Relaxed structures from a DFT study of CF adsorbed on bare CoSi2(111), ending in a Si-Co-Si trilayer

They can include metastable forms and reference structures, such as a clean host or a free molecule. Learned potentials proposed many of the starting structures, and made any amorphous part.

A slab (1 C, 27 Co, 1 F and 54 Si atoms), relaxed in r2SCAN+rVV10 with the first 27 atoms held:
83
Lattice="11.2586 0 0 -5.6293 9.7502 0 0 0 25" pbc="T T F"
Si 0 0 5
Si 3.753 0 5
Si 7.506 0 5
Si -1.876 3.25 5
Si 1.876 3.25 5
Si 5.629 3.25 5
Si -3.753 6.5 5
Si 0 6.5 5
Si 3.753 6.5 5
Co 0 2.167 5.766
Co 3.753 2.167 5.766
Co 7.506 2.167 5.766
Co -1.876 5.417 5.766
Co 1.876 5.417 5.766
Co 5.629 5.417 5.766
Co -3.753 8.667 5.766
Co 0 8.667 5.766
Co 3.753 8.667 5.766
Si 1.876 1.083 6.532
Si 5.629 1.083 6.532
Si 9.382 1.083 6.532
Si 0 4.333 6.532
Si 3.753 4.333 6.532
Si 7.506 4.333 6.532
Si -1.876 7.583 6.532
Si 1.876 7.583 6.532
Si 5.629 7.583 6.532
Si 0.012 8.64 7.941
Si 0.013 2.145 8.044
Si 3.767 2.186 8.031
Si 7.516 2.175 8.043
Si -1.89 5.424 8.042
Si 1.881 5.417 8.032
Si 5.638 5.425 8.028
Si -3.775 8.646 8.027
Si 3.766 8.663 8.037
Co -0.005 4.313 8.837
Co 3.757 4.339 8.836
Co 7.511 4.334 8.837
Co 5.631 7.581 8.847
Co 5.629 1.032 8.882
Co 1.892 1.079 8.943
Co 9.403 1.092 8.862
Co -1.858 7.612 8.903
Co 1.853 7.592 8.854
Si 3.718 0.009 9.427
Si 7.602 0.033 9.603
Si 1.873 3.27 9.581
Si 5.637 3.263 9.593
Si -0.01 6.406 9.598
Si 3.753 6.51 9.636
Si -1.878 3.255 9.659
Si 7.49 6.484 9.651
Si 5.627 9.736 9.676
Co 0.047 8.656 10.279
Si 5.705 1.181 11.127
Si 7.475 4.319 11.137
Si 3.756 4.385 11.111
Si 1.962 7.519 11.137
Si 5.597 7.556 11.121
Si 9.343 1.048 11.185
Si -0.005 4.358 11.158
Si -2.024 7.622 11.186
Si 2.059 0.909 11.334
Co 1.9 3.172 11.856
Co 5.584 3.203 11.91
Co -0.05 6.663 11.889
Co 1.718 9.671 11.928
Co -1.875 3.253 11.96
Co 3.75 6.502 11.981
Co 7.456 6.46 11.969
Co -5.618 9.739 11.961
C -2.283 9.355 12.239
Si -0.012 2.159 12.544
Si 7.528 2.164 12.607
Si -1.869 5.426 12.578
Si 1.834 5.359 12.563
Si 5.596 5.354 12.639
Si 3.739 8.71 12.624
Si -0.442 8.866 12.634
Si 3.744 2.405 12.79
Si -3.913 8.553 12.798
F 3.713 1.814 14.275

A slab (1 C, 27 Co, 1 F and 54 Si atoms), relaxed in r2SCAN+rVV10 with the first 27 atoms held:
83
Lattice="11.2586 0 0 -5.6293 9.7502 0 0 0 25" pbc="T T F"
Si 0 0 5
Si 3.753 0 5
Si 7.506 0 5
Si -1.876 3.25 5
Si 1.876 3.25 5
Si 5.629 3.25 5
Si -3.753 6.5 5
Si 0 6.5 5
Si 3.753 6.5 5
Co 0 2.167 5.766
Co 3.753 2.167 5.766
Co 7.506 2.167 5.766
Co -1.876 5.417 5.766
Co 1.876 5.417 5.766
Co 5.629 5.417 5.766
Co -3.753 8.667 5.766
Co 0 8.667 5.766
Co 3.753 8.667 5.766
Si 1.876 1.083 6.532
Si 5.629 1.083 6.532
Si 9.382 1.083 6.532
Si 0 4.333 6.532
Si 3.753 4.333 6.532
Si 7.506 4.333 6.532
Si -1.876 7.583 6.532
Si 1.876 7.583 6.532
Si 5.629 7.583 6.532
Si 0.001 2.163 8.028
Si 3.759 2.17 8.036
Si 7.516 2.179 8.036
Si -1.876 5.401 8.038
Si 1.865 5.412 8.04
Si -3.743 8.671 8.037
Si 0.005 8.665 8.033
Si 3.743 8.673 8.038
Si 5.601 5.441 8.051
Co 5.649 1.09 8.828
Co 7.482 4.351 8.825
Co -1.866 7.561 8.834
Co 1.87 7.578 8.837
Co 1.882 1.091 8.861
Co 9.393 1.088 8.853
Co 0.001 4.309 8.859
Co 3.733 4.33 8.868
Co 5.627 7.618 8.867
Si 5.619 3.25 9.642
Si 9.362 3.258 9.641
Si -3.757 6.516 9.643
Si 0.007 6.481 9.65
Si 3.748 6.511 9.637
Si -1.827 9.722 9.591
Si 1.878 9.741 9.636
Si 0.002 0.025 9.666
Si 1.87 3.249 9.673
Si 1.984 1.025 11.091
Si 5.647 1.081 11.113
Si 9.338 1.111 11.13
Si -0.054 4.309 11.149
Si 7.436 4.385 11.109
Si -1.855 7.564 11.126
Si 1.866 7.579 11.128
Si 3.711 4.325 11.173
Si 5.628 7.677 11.178
Co 5.604 3.27 11.946
Co 9.24 3.307 11.928
Co 3.757 6.529 11.918
Co 7.476 6.532 11.944
Co -1.832 9.729 11.885
Co 1.876 9.741 11.938
Co 0.032 0.155 12.041
Co 1.835 3.183 12.037
Co 0.004 6.459 11.953
C 0.878 1.73 12.474
Si 3.819 2.116 12.619
Si 7.438 2.145 12.601
Si -1.913 5.445 12.589
Si 1.901 5.414 12.572
Si 5.605 5.441 12.603
Si 0.008 8.641 12.596
Si -3.691 8.662 12.607
Si 3.772 8.696 12.581
Si -0.701 2.228 13.217
F -0.73 2.046 14.795

A slab (1 C, 27 Co, 1 F and 54 Si atoms), relaxed in rev-vdW-DF2 with the first 27 atoms held:
83
Lattice="11.3464 0 0 -5.6732 9.8263 0 0 0 25.195" pbc="T T F"
Si 0 0 5.039
Si 3.782 0 5.039
Si 7.564 0 5.039
Si -1.891 3.275 5.039
Si 1.891 3.275 5.039
Si 5.673 3.275 5.039
Si -3.782 6.551 5.039
Si 0 6.551 5.039
Si 3.782 6.551 5.039
Co 0 2.184 5.811
Co 3.782 2.184 5.811
Co 7.565 2.184 5.811
Co -1.891 5.459 5.811
Co 1.891 5.459 5.811
Co 5.673 5.459 5.811
Co -3.782 8.735 5.811
Co 0 8.735 5.811
Co 3.782 8.735 5.811
Si 1.891 1.091 6.583
Si 5.673 1.091 6.583
Si 9.455 1.091 6.583
Si 0 4.367 6.583
Si 3.782 4.367 6.583
Si 7.564 4.367 6.583
Si -1.891 7.642 6.583
Si 1.891 7.642 6.583
Si 5.673 7.642 6.583
Si 0.009 8.729 8.01
Si 0.012 2.176 8.078
Si 3.79 2.203 8.086
Si 7.573 2.194 8.108
Si -1.896 5.446 8.108
Si 1.896 5.459 8.104
Si 5.674 5.458 8.094
Si -3.795 8.717 8.086
Si 3.785 8.73 8.104
Co 5.678 1.044 8.941
Co 1.878 1.099 8.92
Co 9.496 1.108 8.933
Co 0.007 4.324 8.933
Co 3.784 4.369 8.932
Co 7.559 4.37 8.947
Co 5.672 7.64 8.932
Co -1.848 7.662 8.942
Co 1.843 7.67 8.97
Si 3.721 0.035 9.588
Si 7.657 0.055 9.687
Si 1.893 3.277 9.749
Si 5.679 3.278 9.73
Si -0.001 6.443 9.687
Si 7.564 6.544 9.73
Si 3.772 6.556 9.744
Si 5.673 9.823 9.748
Si 9.448 3.279 9.752
Co -0.052 8.764 10.469
Si 1.921 1.075 11.194
Si 5.695 1.178 11.214
Si 3.789 4.42 11.223
Si -1.956 7.58 11.214
Si 5.63 7.61 11.223
Si 9.474 1.059 11.275
Si 0.038 4.367 11.275
Si 7.521 4.392 11.282
Si 1.999 7.58 11.287
Co -0.015 6.667 11.996
Co 1.784 9.78 11.996
Co 1.985 3.214 12.091
Co 5.57 3.231 12.098
Co -1.888 3.274 12.055
Co 3.816 6.531 12.111
Co -3.796 6.662 12.099
Co -5.573 9.775 12.091
Si 3.777 1.818 12.734
Si -0.003 2.185 12.73
Si 7.576 2.171 12.718
Si -1.875 5.454 12.718
Si -3.468 8.922 12.733
Si 1.828 5.44 12.761
Si 5.738 5.421 12.798
Si 3.768 8.798 12.761
Si -0.211 8.856 12.862
C -1.86 9.808 13.507
F -1.848 9.801 14.918

A slab (1 C, 27 Co, 1 F and 54 Si atoms), relaxed in vdW-DF2 with the first 27 atoms held:
83
Lattice="11.6053 0 0 -5.8027 10.0505 0 0 0 25.77" pbc="T T F"
Si 0 0 5.154
Si 3.869 0 5.154
Si 7.737 0 5.154
Si -1.934 3.35 5.154
Si 1.934 3.35 5.154
Si 5.802 3.35 5.154
Si -3.869 6.7 5.154
Si 0 6.7 5.154
Si 3.869 6.7 5.154
Co 0 2.234 5.944
Co 3.869 2.234 5.944
Co 7.737 2.234 5.944
Co -1.934 5.584 5.944
Co 1.934 5.584 5.944
Co 5.802 5.584 5.944
Co -3.869 8.934 5.944
Co 0 8.934 5.944
Co 3.869 8.934 5.944
Si 1.934 1.116 6.733
Si 5.802 1.116 6.733
Si 9.671 1.116 6.733
Si 0 4.466 6.733
Si 3.869 4.466 6.733
Si 7.737 4.466 6.733
Si -1.934 7.817 6.733
Si 1.934 7.817 6.733
Si 5.802 7.817 6.733
Si 0.014 8.925 8.192
Si 0.02 2.221 8.256
Si 7.757 2.245 8.29
Si 3.882 2.254 8.267
Si -1.935 5.56 8.29
Si 1.939 5.584 8.284
Si 5.804 5.582 8.267
Si -3.88 8.911 8.267
Si 3.87 8.929 8.284
Co 1.923 1.123 9.141
Co 5.824 1.068 9.141
Co 9.721 1.131 9.146
Co 0.013 4.416 9.147
Co 3.87 4.47 9.138
Co -1.882 7.822 9.142
Co 5.8 7.814 9.137
Co 7.731 4.47 9.165
Co 1.874 7.852 9.195
Si 3.814 0.031 9.754
Si 7.834 0.055 9.921
Si 0 6.588 9.921
Si 1.938 3.347 9.999
Si 5.809 3.35 9.971
Si 9.667 3.352 9.984
Si -3.866 6.694 9.971
Si 3.857 6.707 9.99
Si -5.798 10.048 9.999
Co -0.128 9.008 10.761
Si 1.988 1.086 11.476
Si 5.859 1.22 11.483
Si 3.883 4.531 11.475
Si -1.996 7.716 11.483
Si 5.754 7.772 11.474
Si 9.7 1.069 11.555
Si 0.056 4.465 11.555
Si 7.688 4.495 11.565
Si 2.067 7.74 11.568
Co -1.924 3.344 12.335
Co -0.001 6.815 12.274
Co 1.835 9.994 12.273
Co 2.049 3.28 12.385
Co 5.685 3.296 12.396
Co 3.925 6.668 12.403
Co -3.882 6.829 12.396
Co -5.684 9.986 12.384
Si 0.006 2.23 13.049
Si 7.754 2.217 13.043
Si -1.912 5.577 13.043
Si 3.877 1.842 13.084
Si 5.895 5.529 13.145
Si 1.871 5.557 13.097
Si 3.86 9.002 13.097
Si -3.525 9.123 13.084
Si -0.205 9.052 13.202
C -1.881 10.02 13.793
F -1.869 10.012 15.254

A slab (1 C, 27 Co, 1 F and 54 Si atoms), relaxed in RPBE with the first 27 atoms held:
83
Lattice="11.4353 0 0 -5.7177 9.9033 0 0 0 25.3925" pbc="T T F"
Si 0 0 5.079
Si 3.812 0 5.079
Si 7.624 0 5.079
Si -1.905 3.301 5.079
Si 1.905 3.301 5.079
Si 5.717 3.301 5.079
Si -3.812 6.602 5.079
Si 0 6.602 5.079
Si 3.812 6.602 5.079
Co 0 2.201 5.856
Co 3.812 2.201 5.856
Co 7.624 2.201 5.856
Co -1.906 5.502 5.856
Co 1.905 5.502 5.856
Co 5.717 5.502 5.856
Co -3.812 8.803 5.856
Co 0 8.803 5.856
Co 3.812 8.803 5.856
Si 1.905 1.1 6.635
Si 5.717 1.1 6.635
Si 9.529 1.1 6.635
Si 0 4.401 6.635
Si 3.812 4.401 6.635
Si 7.624 4.401 6.635
Si -1.906 7.702 6.635
Si 1.905 7.702 6.635
Si 5.717 7.702 6.635
Si 0.013 2.193 8.14
Si 3.819 2.221 8.149
Si -3.826 8.785 8.149
Si 0.01 8.797 8.069
Si 7.634 2.212 8.171
Si -1.91 5.487 8.171
Si 1.912 5.502 8.166
Si 5.718 5.501 8.155
Si 3.814 8.797 8.166
Co 1.893 1.108 8.993
Co 5.723 1.056 9.009
Co 9.573 1.113 9.003
Co 0.01 4.357 9.003
Co 3.815 4.406 9.002
Co 7.616 4.406 9.019
Co -1.865 7.72 9.01
Co 1.86 7.729 9.04
Co 5.715 7.698 9.001
Si 3.752 0.035 9.645
Si 7.719 0.056 9.756
Si 1.912 3.304 9.821
Si 5.722 3.303 9.804
Si 9.524 3.304 9.814
Si -0.001 6.491 9.756
Si 3.802 6.608 9.819
Si 7.624 6.597 9.804
Si 5.718 9.896 9.821
Co -0.047 8.83 10.537
Si 1.931 1.086 11.279
Si 5.738 1.184 11.299
Si 3.818 4.459 11.307
Si -1.969 7.643 11.3
Si 5.671 7.668 11.307
Si 9.55 1.067 11.362
Si 0.039 4.401 11.362
Si 7.582 4.425 11.368
Si 2.018 7.637 11.377
Co -1.903 3.299 12.136
Co -0.014 6.721 12.086
Co 1.796 9.855 12.086
Co 2.01 3.241 12.188
Co 5.606 3.256 12.195
Co 3.848 6.582 12.212
Co -3.83 6.721 12.195
Co -5.614 9.843 12.188
Si 3.806 1.797 12.797
Si 0 2.201 12.798
Si 7.633 2.189 12.784
Si -1.892 5.499 12.784
Si 1.839 5.487 12.836
Si 3.792 8.868 12.836
Si -3.465 9.009 12.797
Si 5.786 5.461 12.869
Si -0.229 8.935 12.938
C -1.873 9.884 13.629
F -1.866 9.88 15.04

A slab (1 C, 27 Co, 1 F and 54 Si atoms), relaxed in rev-vdW-DF2 with the first 27 atoms held:
83
Lattice="11.3464 0 0 -5.6732 9.8263 0 0 0 25.195" pbc="T T F"
Si 0 0 5.039
Si 3.782 0 5.039
Si 7.564 0 5.039
Si -1.891 3.275 5.039
Si 1.891 3.275 5.039
Si 5.673 3.275 5.039
Si -3.782 6.551 5.039
Si 0 6.551 5.039
Si 3.782 6.551 5.039
Co 0 2.184 5.811
Co 3.782 2.184 5.811
Co 7.565 2.184 5.811
Co -1.891 5.459 5.811
Co 1.891 5.459 5.811
Co 5.673 5.459 5.811
Co -3.782 8.735 5.811
Co 0 8.735 5.811
Co 3.782 8.735 5.811
Si 1.891 1.091 6.583
Si 5.673 1.091 6.583
Si 9.455 1.091 6.583
Si 0 4.367 6.583
Si 3.782 4.367 6.583
Si 7.564 4.367 6.583
Si -1.891 7.642 6.583
Si 1.891 7.642 6.583
Si 5.673 7.642 6.583
Si -3.802 8.721 8.036
Si -0.006 2.194 8.088
Si 3.768 2.226 8.074
Si 7.539 2.173 8.083
Si -1.887 5.45 8.114
Si 1.896 5.449 8.086
Si 5.66 5.457 8.093
Si 0.022 8.716 8.103
Si 3.781 8.74 8.09
Co 1.89 1.064 8.948
Co 5.651 1.097 8.943
Co 9.426 1.123 8.899
Co 7.557 4.333 8.919
Co 0.006 4.353 8.926
Co 3.781 4.369 8.909
Co 1.91 7.641 8.907
Co 5.698 7.66 8.95
Co -1.899 7.639 9.168
Si 3.81 0.043 9.47
Si 0.062 6.528 9.623
Si 11.234 0.05 9.664
Si -1.891 3.281 9.742
Si 1.897 3.289 9.724
Si 5.662 3.285 9.734
Si 3.774 6.544 9.722
Si 7.527 6.452 9.657
Si 1.901 9.824 9.702
Co -3.813 8.805 10.434
Si 5.708 1.101 11.241
Si 9.465 1.097 11.225
Si 1.808 1.208 11.235
Si 0.012 4.391 11.237
Si 3.778 4.388 11.17
Si 1.869 7.634 11.218
Si 7.55 4.377 11.251
Si 5.59 7.577 11.26
Si -1.897 8.36 11.645
Co -3.588 6.689 11.935
Co -0.262 6.755 11.878
Co -5.624 9.812 11.998
Co 1.922 9.816 12.003
Co 1.964 3.256 12.106
Co 5.625 3.281 12.057
Co 9.449 3.27 12.073
Co 3.732 6.504 12.078
C 4.404 0.167 12.435
Si -0.043 2.199 12.72
Si 7.559 2.159 12.711
Si -1.883 5.376 12.703
Si 5.773 5.51 12.714
Si 1.691 5.562 12.715
Si 3.772 8.744 12.702
Si 3.862 1.976 12.808
Si -4.116 8.571 13.045
Si 0.172 8.849 13.06
F 0.099 8.632 14.663

A slab (1 C, 27 Co, 1 F and 54 Si atoms), relaxed in vdW-DF2 with the first 27 atoms held:
83
Lattice="11.6053 0 0 -5.8027 10.0505 0 0 0 25.77" pbc="T T F"
Si 0 0 5.154
Si 3.869 0 5.154
Si 7.737 0 5.154
Si -1.934 3.35 5.154
Si 1.934 3.35 5.154
Si 5.802 3.35 5.154
Si -3.869 6.7 5.154
Si 0 6.7 5.154
Si 3.869 6.7 5.154
Co 0 2.234 5.944
Co 3.869 2.234 5.944
Co 7.737 2.234 5.944
Co -1.934 5.584 5.944
Co 1.934 5.584 5.944
Co 5.802 5.584 5.944
Co -3.869 8.934 5.944
Co 0 8.934 5.944
Co 3.869 8.934 5.944
Si 1.934 1.116 6.733
Si 5.802 1.116 6.733
Si 9.671 1.116 6.733
Si 0 4.466 6.733
Si 3.869 4.466 6.733
Si 7.737 4.466 6.733
Si -1.934 7.817 6.733
Si 1.934 7.817 6.733
Si 5.802 7.817 6.733
Si -3.913 8.939 8.208
Si 7.702 2.218 8.263
Si -0.02 2.252 8.266
Si 3.851 2.268 8.259
Si -1.929 5.56 8.295
Si 1.932 5.579 8.27
Si 5.805 5.587 8.281
Si 0.028 8.917 8.279
Si 3.868 8.939 8.276
Co 1.907 1.093 9.138
Co 9.631 1.149 9.107
Co 7.73 4.421 9.141
Co 3.873 4.468 9.106
Co 1.951 7.811 9.125
Co 5.776 1.122 9.18
Co 0.011 4.457 9.152
Co -1.966 7.81 9.226
Co 5.839 7.838 9.182
Si 3.889 0.02 9.641
Si 11.489 0.047 9.894
Si 7.736 6.606 9.904
Si 0.029 6.696 9.869
Si -1.928 3.354 9.983
Si 1.946 3.364 9.955
Si 5.791 3.36 9.98
Si 3.864 6.686 9.959
Si 1.944 10.041 9.953
Co -3.812 9.036 10.695
Si 3.874 4.477 11.41
Si 5.861 1.135 11.531
Si 9.69 1.117 11.493
Si 1.806 1.255 11.476
Si 0.032 4.506 11.527
Si 7.73 4.487 11.534
Si 5.728 7.729 11.545
Si 1.927 7.785 11.488
Si -1.941 8.614 12.006
Co -0.278 6.944 12.197
Co -3.672 6.84 12.251
Co -5.753 10.016 12.269
Co 1.99 10.022 12.308
Co -1.927 3.342 12.362
Co 2.041 3.307 12.389
Co 5.759 3.355 12.354
Co 3.819 6.623 12.361
C 4.573 0.185 12.758
Si -0.04 2.229 13.041
Si 7.743 2.198 13.03
Si -1.922 5.491 13.021
Si 3.866 8.917 13.02
Si 5.916 5.628 13.052
Si 1.714 5.695 13.06
Si 3.987 1.98 13.172
Si -4.255 8.733 13.393
Si 0.187 9.09 13.416
F 0.101 8.883 15.04

A slab (1 C, 27 Co, 1 F and 54 Si atoms), relaxed in RPBE with the first 27 atoms held:
83
Lattice="11.4353 0 0 -5.7177 9.9033 0 0 0 25.3925" pbc="T T F"
Si 0 0 5.079
Si 3.812 0 5.079
Si 7.624 0 5.079
Si -1.905 3.301 5.079
Si 1.905 3.301 5.079
Si 5.717 3.301 5.079
Si -3.812 6.602 5.079
Si 0 6.602 5.079
Si 3.812 6.602 5.079
Co 0 2.201 5.856
Co 3.812 2.201 5.856
Co 7.624 2.201 5.856
Co -1.906 5.502 5.856
Co 1.905 5.502 5.856
Co 5.717 5.502 5.856
Co -3.812 8.803 5.856
Co 0 8.803 5.856
Co 3.812 8.803 5.856
Si 1.905 1.1 6.635
Si 5.717 1.1 6.635
Si 9.529 1.1 6.635
Si 0 4.401 6.635
Si 3.812 4.401 6.635
Si 7.624 4.401 6.635
Si -1.906 7.702 6.635
Si 1.905 7.702 6.635
Si 5.717 7.702 6.635
Si -0.006 2.212 8.15
Si 3.798 2.243 8.137
Si 7.596 2.188 8.144
Si 1.912 5.491 8.148
Si -3.828 8.79 8.099
Si -1.902 5.492 8.176
Si 5.703 5.5 8.155
Si 0.021 8.784 8.168
Si 3.811 8.81 8.152
Co 1.906 1.076 9.016
Co 5.694 1.106 9.014
Co 9.5 1.133 8.966
Co 0.007 4.387 8.995
Co 3.811 4.404 8.976
Co 7.616 4.366 8.986
Co 1.926 7.701 8.976
Co 5.741 7.721 9.019
Co -1.911 7.693 9.258
Si 3.84 0.043 9.541
Si 11.321 0.055 9.736
Si 7.577 6.5 9.717
Si 0.072 6.576 9.692
Si 7.634 -0.001 9.773
Si -1.905 3.306 9.813
Si 1.914 3.317 9.799
Si 5.707 3.311 9.809
Si 3.804 6.596 9.797
Co -3.845 8.884 10.515
Si 5.755 1.113 11.332
Si 9.54 1.104 11.312
Si 1.821 1.226 11.323
Si 0.007 4.426 11.323
Si 3.81 4.425 11.252
Si 7.616 4.409 11.335
Si 5.637 7.639 11.348
Si 1.883 7.697 11.307
Si -1.913 8.458 11.747
Co -3.589 6.741 12.01
Co -0.283 6.816 11.964
Co -5.668 9.892 12.091
Co 1.937 9.893 12.09
Co 1.978 3.293 12.201
Co 5.673 3.315 12.151
Co 9.525 3.291 12.164
Co 3.764 6.554 12.173
C 4.44 0.184 12.544
Si -0.039 2.215 12.799
Si 7.619 2.177 12.787
Si -1.893 5.404 12.794
Si 1.692 5.619 12.791
Si 5.838 5.564 12.789
Si 3.803 8.813 12.777
Si 3.893 2.002 12.888
Si -4.142 8.637 13.122
Si 0.173 8.93 13.156
F 0.12 8.714 14.772

A slab (27 Co and 54 Si atoms), relaxed in r2SCAN+rVV10 with the first 27 atoms held:
81
Lattice="11.2586 0 0 -5.6293 9.7502 0 0 0 25" pbc="T T F"
Si 0 0 5
Si 3.753 0 5
Si 7.506 0 5
Si -1.876 3.25 5
Si 1.876 3.25 5
Si 5.629 3.25 5
Si -3.753 6.5 5
Si 0 6.5 5
Si 3.753 6.5 5
Co 0 2.167 5.766
Co 3.753 2.167 5.766
Co 7.506 2.167 5.766
Co -1.876 5.417 5.766
Co 1.876 5.417 5.766
Co 5.629 5.417 5.766
Co -3.753 8.667 5.766
Co 0 8.667 5.766
Co 3.753 8.667 5.766
Si 1.876 1.083 6.532
Si 5.629 1.083 6.532
Si 9.382 1.083 6.532
Si 0 4.333 6.532
Si 3.753 4.333 6.532
Si 7.506 4.333 6.532
Si -1.876 7.583 6.532
Si 1.876 7.583 6.532
Si 5.629 7.583 6.532
Si 0.008 2.177 8.043
Si 3.738 2.183 8.033
Si 7.48 2.152 8.028
Si -1.862 5.417 8.044
Si 1.88 5.418 8.025
Si 5.623 5.418 8.04
Si 0.006 8.646 8.033
Si -3.752 8.666 7.956
Si 3.751 8.661 8.039
Co 9.356 1.101 8.832
Co 3.752 4.335 8.848
Co 7.509 4.302 8.832
Co 1.878 7.58 8.847
Co 1.88 1.028 8.891
Co 5.622 1.078 8.887
Co 0.015 4.339 8.851
Co -1.922 7.612 8.893
Co 5.686 7.617 8.886
Si 3.802 0.027 9.514
Si 11.175 0.048 9.598
Si 1.877 3.247 9.642
Si -1.864 3.258 9.643
Si 5.636 3.26 9.648
Si 7.506 6.404 9.597
Si -0.001 6.498 9.643
Si 3.757 6.502 9.634
Si 1.888 9.748 9.647
Co -3.687 8.705 10.443
Si 9.392 1.079 11.14
Si 3.754 4.346 11.133
Si 7.507 4.342 11.14
Si 0.038 4.352 11.149
Si 1.889 7.574 11.133
Si 5.583 1.057 11.195
Si 1.875 1.154 11.17
Si -1.814 7.543 11.171
Si 5.536 7.529 11.158
Co 7.501 0.031 11.947
Co 5.654 3.231 11.949
Co -1.867 3.256 11.934
Co 3.725 6.482 11.945
Co -3.732 6.56 11.894
Co -5.568 9.739 11.894
Co 1.89 3.215 11.982
Co -0.019 6.525 11.981
Si -0.048 2.177 12.573
Si 7.547 2.191 12.577
Si 3.793 2.294 12.609
Si -1.892 5.372 12.571
Si 1.848 5.4 12.64
Si 5.64 5.401 12.582
Si 0.125 8.638 12.602
Si 3.743 8.684 12.581
Si -4.114 8.46 12.913
